Relaxed crystal structures

Fe5Ge2 (C2/m), relaxed in r2SCAN:
{"group": "C2/m", "cell": {"a": 8.441, "b": 3.205, "c": 6.479, "beta": 93.85}, "sites": [["Fe", "2a", 0, 0, 0], ["Fe", "4i", 0.1408, 0, 0.428], ["Fe", "4i", 0.2955, 0, 0.86], ["Ge", "4i", 0.4175, 0, 0.2769]]}

PuGa5 (Immm), relaxed in r2SCAN:
{"group": "Immm", "cell": {"a": 4.269, "b": 6.475, "c": 8.284}, "sites": [["Pu", "2a", 0, 0, 0], ["Ga", "2d", 0.5, 0, 0.5], ["Ga", "8l", 0, 0.2098, 0.3372]]}

PuGa5 (I4/mmm), relaxed in r2SCAN:
{"group": "I4/mmm", "cell": {"a": 4.243, "c": 25.92}, "sites": [["Pu", "4e", 0, 0, 0.147], ["Ga", "4d", 0, 0.5, 0.25], ["Ga", "4e", 0, 0, 0.3058], ["Ga", "4e", 0, 0, 0.3989], ["Ga", "8g", 0, 0.5, 0.0473]]}

PrGa5 (I4/mmm), no spin, relaxed in r2SCAN:
{"group": "I4/mmm", "cell": {"a": 4.322, "c": 25.752}, "sites": [["Pr", "4e", 0, 0, 0.1463], ["Ga", "4d", 0, 0.5, 0.25], ["Ga", "4e", 0, 0, 0.3049], ["Ga", "4e", 0, 0, 0.3999], ["Ga", "8g", 0, 0.5, 0.0473]]}

PrGa5 (Immm), no spin, relaxed in r2SCAN:
{"group": "Immm", "cell": {"a": 4.363, "b": 6.74, "c": 8.216}, "sites": [["Pr", "2a", 0, 0, 0], ["Ga", "2d", 0.5, 0, 0.5], ["Ga", "8l", 0, 0.1987, 0.3387]]}

Fe2Pt (I4/mmm), relaxed in r2SCAN:
{"group": "I4/mmm", "cell": {"a": 2.787, "c": 10.366}, "sites": [["Pt", "2a", 0, 0, 0], ["Fe", "4e", 0, 0, 0.3284]]}
